Relaxed structures: amorphous Si58Ca33Zr9 oxide

A learned potential made each cell by melting and quenching, and DFT then relaxed it at 0 K.

A cell of the glass, with its volume free (Ca12O62Si22Zr3), relaxed in r2SCAN+rVV10:
99
Lattice="10.9747 0 0 0 10.9747 0 0 0 10.9747" pbc="T T T"
O 4.378 0.61 0.377
O 6.329 9.489 0.496
Si 4.818 10.067 0.547
O 1.645 7.048 0.553
O 8.115 7.555 0.94
O 9.181 1.094 1.001
O 1.158 1.548 0.953
Si 0.896 3.115 0.972
Zr 10.81 10.804 0.962
O 10.649 8.726 1.129
Si 8.979 2.639 1.15
O 4.927 3.728 1.24
O 1.87 10.207 1.196
Ca 9.162 5.596 1.392
O 5.515 7.072 1.389
O 10.365 3.492 1.495
Si 6.712 8.17 1.482
Si 0.718 7.677 1.776
O 1.989 3.769 1.969
O 4.24 9.512 2.006
Ca 3.869 1.87 2.195
O 7.879 3.098 2.253
Si 2.678 9.625 2.424
O 10.863 6.674 2.711
O 1.918 8.225 2.802
Ca 5.394 5.523 3.006
O 6.96 8.754 2.97
O 10.045 10.47 3.104
O 5.778 1.601 3.328
O 8.059 5.766 3.391
Si 7.145 2.39 3.53
Ca 9.044 8.099 3.465
Si 2.242 4.075 3.563
O 3.131 5.382 3.662
O 2.681 10.564 3.737
O 10.686 1.987 3.933
O 8.176 1.21 4.029
Si 9.737 0.682 4.121
O 2.705 2.659 4.235
O 0.826 4.423 4.335
Ca 6.444 10.487 4.272
O 6.95 3.662 4.593
Ca 1.44 6.814 4.643
Si 8.119 4.956 4.786
Si 10.812 3.26 4.962
O 9.389 3.957 5.052
O 5.288 6.29 5.131
Si 2.761 10.218 5.337
O 10.529 8.495 5.505
O 7.969 9.142 5.592
O 9.824 0.144 5.675
O 2.164 8.772 5.7
O 4.389 10.281 5.662
O 4.211 3.797 6.022
O 2.013 0.443 6.099
O 7.935 5.85 6.059
Si 9.43 9.558 6.089
Si 4.548 5.37 6.194
O 6.493 0.657 6.339
O 0.481 2.72 6.331
Zr 2.595 2.381 6.363
O 3.146 6.103 6.62
Ca 6.651 7.501 6.595
Ca 6.266 2.874 6.788
Si 5.099 0.169 6.916
O 0.784 6.563 7.045
O 4.245 1.499 7.262
Zr 0.793 8.618 7.358
O 5.566 5.298 7.49
Si 2.018 5.757 7.703
O 9.9 9.583 7.667
O 2.09 4.129 7.881
Ca 10.436 1.03 8.06
O 5.141 10.08 8.151
O 2.529 9.454 8.264
O 7.541 4.197 8.515
O 4.506 7.513 8.542
O 1.83 1.824 8.637
O 8.452 1.782 8.636
Si 4.038 9.002 8.707
Si 6.582 5.507 8.752
O 7.344 6.896 8.803
Si 2.182 3.241 9.296
O 2.074 6.136 9.295
O 0.385 8.074 9.278
Si 7.746 2.892 9.486
O 3.679 3.383 9.885
Ca 9.04 8.016 9.892
O 6.198 2.576 9.986
O 0.004 10.852 10.021
Ca 2.321 0.115 10.076
O 5.642 5.131 10.08
Si 0.778 6.77 10.143
O 1.133 3.719 10.44
O 3.947 9.225 10.373
O 10.365 6.092 10.504
Si 5.126 3.631 10.637
Ca 4.058 6.783 10.702
O 8.522 3.467 10.803

A cell of the glass, with its volume free (Ca12O62Si21Zr4), relaxed in r2SCAN+rVV10:
99
Lattice="11.0285 0 0 0 11.0285 0 0 0 11.0285" pbc="T T T"
Si 7.949 1.951 0.031
Ca 5.369 10.492 0.023
O 6.563 8.087 0.103
Si 2.027 6.083 0.26
O 6.514 1.461 0.506
O 9.878 6.817 0.788
O 9.131 1.628 1.159
O 2.93 5.191 1.213
Si 10.968 7.931 1.161
O 1.423 7.267 1.267
O 10.309 3.935 1.417
O 5.346 3.581 1.506
Ca 1.748 3.306 1.642
O 6.74 5.869 1.718
Si 9.286 2.945 2.143
Zr 6.415 7.73 2.203
O 5.236 10.24 2.237
Si 6.42 4.41 2.311
O 3.037 1.548 2.438
O 7.834 3.56 2.469
O 10.724 8.806 2.482
Ca 5.307 1.565 2.608
O 4.232 7.913 2.559
O 8.066 8.734 2.684
Si 4.19 9.434 3.141
Ca 2.745 6.158 3.332
Si 9.432 9.158 3.393
O 0.7 0.718 3.455
Si 2.315 0.788 3.619
O 9.8 2.396 3.589
O 2.796 10.213 3.595
O 9.341 10.752 3.642
O 2.146 4.046 3.802
O 5.932 4.516 3.881
O 10.39 5.895 3.995
Si 10.29 0.92 4.158
O 6.618 7.071 4.196
O 4.789 9.222 4.648
O 9.792 8.364 4.81
O 5.661 0.781 4.896
Si 10.885 7.046 4.948
O 1.417 7.43 4.894
O 2.588 1.646 5.007
Si 6.107 5.73 4.968
Si 2.068 3.259 5.193
Ca 9.679 4.196 5.225
Si 5.542 10.372 5.549
O 4.604 6.007 5.56
O 10.217 1.003 5.728
O 0.655 3.396 5.939
Ca 2.663 9.003 5.884
O 7.241 5.443 6.1
Ca 8.008 7.629 6.154
O 3.212 3.72 6.295
O 6.686 9.457 6.286
O 10.407 6.579 6.53
O 1.459 10.616 6.66
O 4.467 10.459 6.834
Ca 4.38 1.821 6.9
O 8.799 2.994 6.859
Si 9.522 1.576 7.086
Zr 3.736 5.417 7.3
O 8.301 0.487 7.361
O 3.94 7.554 7.739
O 1.625 5.663 7.768
Si 0.066 6.071 7.953
Zr 5.529 9.08 8.031
Si 1.171 10.231 8.14
Ca 1.016 3.291 8.22
Ca 7.453 4.284 8.159
O 10.607 1.609 8.28
O 5.028 4.632 8.445
O 6.835 7.602 8.4
O 1.825 8.721 8.378
O 6.346 2.062 8.462
Si 7.327 0.785 8.602
O 10.233 4.833 8.589
O 10.63 9.922 8.587
O 3.055 2.31 8.708
O 10.768 7.254 9.025
O 6.44 10.521 9.032
Si 3.113 8.065 9.09
O 1.773 0.042 9.397
Si 10.258 8.675 9.555
O 4.153 9.165 9.639
O 8.684 8.671 9.774
O 8.398 0.934 9.86
Si 7.507 7.533 9.918
Si 2.572 1.385 9.956
O 8.079 6.029 9.962
O 2.844 6.857 10.097
Ca 10.665 0.702 10.334
Ca 5.046 3.039 10.3
O 8.222 3.473 10.542
O 1.345 2.142 10.723
Zr 9.782 5.101 10.731
O 0.834 5.202 10.65
O 3.882 1.087 10.811
O 10.992 9.057 10.966

A cell of the glass, with its volume free (Ca13O63Si22Zr3), relaxed in r2SCAN+rVV10:
101
Lattice="11.0642 0 0 0 11.0642 0 0 0 11.0642" pbc="T T T"
O 8.505 2.711 0.102
O 6.065 6.706 0.176
O 5.519 9.242 0.232
O 0.102 2.261 0.329
O 5.328 4.158 0.289
Ca 0.948 11.01 0.298
O 10.268 4.761 0.441
O 9.914 7.47 0.692
Si 9.96 3.124 0.816
O 7.714 0.254 0.964
O 4.433 1.738 1.149
O 2.475 3.419 1.128
Zr 8.761 9.332 1.073
Si 2.218 7.649 1.175
Si 10.552 6.157 1.345
O 1.143 6.316 1.267
Ca 7.375 4.249 1.545
O 1.6 9.053 1.562
Si 2.968 2.077 1.872
O 2.115 0.759 2.046
O 3.425 7.125 2.094
Ca 5.327 8.222 2.229
O 9.402 3.255 2.34
O 7.563 8.418 2.324
O 10.087 10.082 2.401
Ca 2.776 5.075 2.596
O 9.99 5.867 2.838
O 6.244 2.948 3.049
Ca 6.484 0.534 3.057
O 3.397 2.613 3.385
Ca 1.776 10.129 3.545
O 7.37 5.109 3.747
O 4.984 9.838 3.754
O 10.519 1.048 3.925
Ca 8.41 7.215 3.948
Si 9.849 10.602 3.93
Si 6.12 4.109 4.171
Zr 9.59 4.151 4.162
O 4.677 4.946 4.246
O 8.278 10.681 4.325
O 2.108 5.479 4.642
O 0.278 3.377 4.759
Si 3.217 2.087 4.901
O 10.829 9.75 4.899
O 1.861 1.196 4.953
Si 0.322 1.791 5.042
Si 4.502 9.309 5.228
O 8.594 2.758 5.25
O 4.51 1.229 5.374
Si 3.416 4.932 5.36
O 2.933 9.587 5.476
O 9.631 5.599 5.576
O 4.987 7.81 5.62
O 6.175 3.531 5.691
O 3.142 3.373 5.841
O 8.412 7.856 6.083
O 5.535 10.161 6.33
Si 7.443 2.779 6.361
Ca 7.978 9.974 6.464
O 10.921 1.464 6.562
Si 5.309 0.662 6.662
O 6.832 1.279 6.74
Si 9.451 6.793 6.669
O 3.491 5.619 6.793
Ca 1.022 5.306 6.943
Ca 0.881 9.344 6.854
O 10.908 7.332 7.055
O 6.517 5.79 7.253
Zr 4.853 6.919 7.49
O 7.928 3.559 7.693
O 2.118 1.617 7.87
Si 0.511 1.96 7.974
O 9.623 9.903 7.976
O 4.542 0.739 8.081
O 8.95 6.061 8.101
O 3.127 7.978 8.15
Si 7.616 5.092 8.167
O 0.413 3.507 8.312
Si 3.274 1.339 8.947
O 5.778 8.181 8.918
O 10.971 0.89 9.038
O 1.276 6.123 9.151
Si 1.983 7.562 9.246
O 0.982 8.829 9.194
Si 9.721 10.912 9.211
O 4.522 5.68 9.253
O 8.328 0.689 9.418
Ca 10.021 7.878 9.411
O 3.814 2.694 9.714
O 7.133 4.982 9.723
Ca 4.006 9.542 9.682
O 2.822 0.285 10.038
Ca 1.347 4.152 10.336
Si 5.651 5.418 10.298
O 6.226 1.845 10.401
Si 6.375 8.184 10.43
O 7.94 8.49 10.364
O 10.023 10.143 10.601
O 2.789 7.696 10.696
Si 7.712 1.306 10.787
Si 4.907 2.603 10.935

A cell of the glass, with its volume free (Ca12O62Si22Zr3), relaxed in r2SCAN+rVV10:
99
Lattice="11.2116 0 0 0 11.2116 0 0 0 11.2116" pbc="T T T"
O 9.577 2.38 0.078
O 10.489 11.085 0.226
O 7.005 5.368 0.305
Si 2.787 2.032 0.403
Si 4.837 11.054 0.379
O 1.317 1.372 0.578
O 0.087 7.198 0.669
Si 10.414 3.53 0.826
Si 8.497 5.872 0.761
O 2.736 7.705 0.924
Ca 4.62 6.199 1.003
Si 1.554 6.568 1.002
O 1.54 9.992 1.087
Si 0.59 0.086 1.176
O 8.263 0.468 1.231
O 4.16 9.809 1.174
Ca 9.1 9.227 1.268
O 9.365 4.639 1.378
O 5.627 0.66 1.573
Si 2.783 9.147 1.674
O 3.274 2.714 1.763
O 8.514 7.034 1.873
Si 7.025 0.066 2.192
O 0.018 3.104 2.165
O 1.439 5.931 2.436
O 7.123 9.719 2.362
O 0.1 0.28 2.684
O 5.295 7.186 2.856
Ca 5.179 2.582 3.039
O 4.501 4.727 3.199
O 10.333 9.11 3.17
Ca 10.575 6.715 3.278
O 2.694 8.888 3.257
Ca 2.213 4.087 3.364
O 7.044 1.049 3.506
O 9.116 2.6 3.676
Si 10.659 3.137 3.732
Ca 7.176 8.01 3.794
Si 10.714 10.512 3.879
Si 4.865 6.112 4.001
O 10.888 4.65 4.234
O 9.279 11.204 4.313
Si 8.406 1.322 4.385
O 3.354 6.547 4.602
O 0.377 2.269 4.704
Si 2.549 7.987 4.651
O 4.407 1.855 4.945
O 0.955 7.632 4.852
O 6.014 6.082 5.136
O 0.478 10.64 5.149
O 6.466 9.423 5.346
Ca 4.502 10.631 5.343
O 9.618 7.146 5.45
O 3.193 8.887 5.782
O 7.885 1.702 5.85
Si 11.046 7.534 6.099
Zr 0.873 0.946 6.505
Ca 0.005 4.01 6.48
Ca 7.853 5.983 6.599
O 2.915 0.375 6.709
O 8.948 4.063 6.651
Zr 3.796 2.223 6.761
O 1.927 2.821 6.757
O 0.447 6.17 6.893
Si 6.612 9.238 6.942
Si 8.709 2.531 7.022
O 10.166 1.853 7.202
O 11.191 8.673 7.185
O 5.01 3.909 7.372
O 6.608 7.716 7.442
O 7.84 10.132 7.627
O 5.391 10.189 7.584
Ca 4.778 6.366 7.657
Ca 2.207 9.52 7.684
O 2.669 7.204 8.093
O 0.692 11.143 8.135
O 7.555 2.374 8.219
O 5.266 1.668 8.289
Si 1.329 6.386 8.26
Si 6.075 3.216 8.439
Ca 9.974 10.125 8.48
O 6.973 4.915 8.585
Zr 6.637 0.198 8.748
O 1.544 4.814 8.724
O 0.332 6.984 9.374
O 8.501 0.38 9.799
O 5.051 6.082 10.011
O 5.82 3.459 10.084
Si 6.269 5.055 10.052
Si 1.655 4.338 10.261
O 9.781 8.769 10.333
O 2.616 3.068 10.363
Si 10.437 7.345 10.454
O 5.873 10.647 10.452
O 9.242 6.24 10.567
O 0.191 4.118 10.908
O 3.723 0.845 11.035
Si 9.182 0.835 11.156
O 2.281 5.542 11.167

A cell of the glass, with its volume free (Ca12O62Si21Zr4), relaxed in r2SCAN+rVV10:
99
Lattice="10.9213 0 0 0 10.9213 0 0 0 10.9213" pbc="T T T"
Ca 10.036 0.759 0.006
O 5.096 0.585 0.252
O 7.871 8.344 0.341
Si 3.04 4.324 0.438
O 10.25 3.04 0.518
O 1.862 5.478 0.542
O 2.995 9.714 0.693
O 2.39 2.908 0.878
O 7.511 10.902 1.131
O 1.212 7.903 1.219
O 9.836 9.768 1.228
O 4.303 4.88 1.272
Si 6.177 0.916 1.446
O 10.284 6.09 1.391
Si 8.236 9.454 1.427
O 6.4 2.485 1.503
Si 0.928 6.327 1.592
O 0.983 0.68 1.668
Zr 9.118 4.51 1.805
Si 2.433 8.857 1.864
O 7.138 5.174 2.166
O 3.63 7.741 2.195
Zr 1.069 2.564 2.512
O 5.549 0.365 2.864
O 9.85 1.32 2.911
Zr 10.851 10.357 2.94
O 10.779 4.011 3.012
O 8.049 9.051 2.981
Ca 5.232 3.738 3.069
O 1.5 6.138 3.105
O 1.808 9.515 3.209
O 6.021 7.207 3.272
O 2.728 3.665 3.377
Si 4.446 7.316 3.529
O 8.354 3.464 3.573
Si 7.03 5.955 3.58
O 8.568 6.523 3.851
O 10.362 8.447 3.928
Si 8.848 2.01 3.99
Si 2.45 5.134 3.959
O 3.904 5.883 4.068
Si 8.788 8.172 4.187
O 7.662 0.976 4.321
Si 6.051 0.801 4.364
O 1.308 1.724 4.489
O 4.166 8.514 4.532
O 5.246 2.118 4.829
O 6.517 5.118 4.845
O 10.612 10.702 5.043
Ca 9.598 4.744 5.224
O 9.781 2.296 5.352
O 1.821 5 5.431
Ca 1.194 8.939 5.412
O 5.793 10.48 5.393
Si 0.125 1.265 5.506
O 8.123 8.412 5.611
Si 4.561 9.487 5.746
Ca 3.165 1.689 5.918
O 3.186 10.276 6.091
O 2.18 7.389 6.641
Ca 6.155 3.52 6.692
Si 1.629 5.886 6.799
O 10.915 5.782 6.889
O 0.686 1.202 7.027
Ca 6.646 6.815 7.043
O 4.915 8.59 7.046
O 7.554 1.583 7.132
O 8.45 5.333 7.19
Ca 7.96 10.082 7.206
O 3.881 3.035 7.393
O 5.012 5.336 7.738
O 1.146 9.629 7.814
O 2.299 5.1 8.009
Si 9.765 5.604 8.116
Zr 3.073 8.929 8.065
Si 0.351 0.088 8.24
Si 3.778 4.416 8.207
O 7.442 8.3 8.55
O 9.761 10.556 8.514
Si 7.297 1.768 8.694
O 10.158 4.154 8.844
O 6.327 2.983 9.003
O 3.963 10.631 8.991
O 6.697 0.257 9.148
O 9.939 6.811 9.109
O 2.555 7.811 9.486
O 0.93 0.652 9.621
O 8.683 2.06 9.61
Si 5.338 10.583 9.834
O 3.714 4.217 9.865
Ca 0.256 8.32 9.882
Si 6.878 7.984 9.999
Si 9.399 3.474 10.083
O 6.153 6.579 10.221
O 5.583 9.037 10.274
Ca 6.13 4.373 10.754
O 8.361 4.477 10.796
Ca 2.706 0.818 10.871
Ca 4.113 7.173 10.918

A cell of the glass, with its volume free (Ca13O63Si22Zr3), relaxed in r2SCAN+rVV10:
101
Lattice="11.0176 0 0 0 11.0176 0 0 0 11.0176" pbc="T T T"
Si 0.179 2.882 0.031
Ca 2.608 6.436 0.062
O 4.926 5.546 0.151
O 6.348 9.217 0.293
Si 6.372 4.84 0.376
O 7.704 5.795 0.492
O 3.989 8.232 0.541
O 2.008 10.806 0.72
Si 0.385 0.084 0.832
O 3.552 1.962 0.789
O 1.185 3.97 0.759
Ca 8.044 2.304 1.085
O 0.191 1.665 1.195
Si 5.049 9.142 1.299
O 8.459 10.548 1.283
O 6.189 3.722 1.541
O 4.497 10.684 1.495
Si 3.137 0.644 1.586
Ca 3.9 3.917 1.806
O 10.644 5.924 1.759
Si 0.793 4.896 2.058
O 10.861 10.229 2.093
O 2.241 5.588 2.264
Zr 8.739 6.284 2.346
O 9.023 8.257 2.406
Si 9.321 9.813 2.456
O 8.749 4.076 2.803
O 5.635 8.783 2.777
O 6.773 6.385 2.966
O 2.753 0.853 3.1
O 7.431 1.535 3.215
O 0.349 3.92 3.348
Si 9.845 3.53 3.845
Ca 6.575 3.644 3.75
Si 6.11 7.576 3.792
O 8.969 10.477 3.927
O 9.9 1.879 3.991
O 4.326 4.556 4.043
O 3.289 9.156 4.083
Ca 4.729 10.906 4.07
Ca 2.8 6.518 4.197
Si 8.489 0.995 4.261
Ca 1.163 1.562 4.402
O 4.951 2.081 4.412
O 9.224 6.314 4.462
O 4.908 7.044 4.711
O 7.107 8.31 4.884
Si 4.039 3.251 5.009
O 1.093 7.982 4.954
Si 2.229 9.081 5.243
O 2.481 3.049 5.3
O 9.419 3.911 5.36
O 7.049 5.136 5.513
Si 8.663 5.356 5.679
O 1.681 10.599 5.652
O 7.974 1.236 5.795
Ca 10.228 7.768 6.089
Zr 5.243 5.718 6.296
O 5.715 9.976 6.293
Si 6.687 8.647 6.414
O 4.641 3.764 6.459
O 3.051 5.983 6.631
O 2.948 8.642 6.69
O 3.798 0.607 6.899
Si 2.181 0.318 7.039
O 1.181 1.613 7.043
O 9.127 5.908 7.092
O 5.864 7.544 7.225
O 8.091 8.87 7.203
Si 7.679 1.68 7.354
Si 2.583 7.277 7.514
Ca 2.62 3.486 7.606
Si 5.119 10.849 7.552
O 7.122 3.191 7.655
O 0.947 7.334 7.767
O 10.228 10.009 7.805
O 6.377 0.818 7.875
O 9.061 1.527 8.168
O 5.725 5.351 8.29
O 1.773 10.7 8.443
Si 9.074 9.15 8.5
Zr 10.905 0.797 8.625
Si 5.927 3.788 8.654
O 4.556 3.002 8.946
O 4.697 10.189 8.948
O 3.312 7.27 8.956
O 9.702 7.739 9.033
Ca 9.053 4.906 9.323
Si 0.217 7.128 9.278
O 0.156 5.561 9.549
Ca 5.465 7.365 9.558
O 0.818 2.373 9.653
O 8.174 9.761 9.673
Ca 2.664 9.378 9.94
O 6.806 3.884 10.076
Ca 4.92 1.24 10.196
O 1.043 7.927 10.393
O 10.733 10.865 10.418
O 6.941 0.823 10.803
O 9.673 3.33 10.893
Si 7.49 10.367 11.001
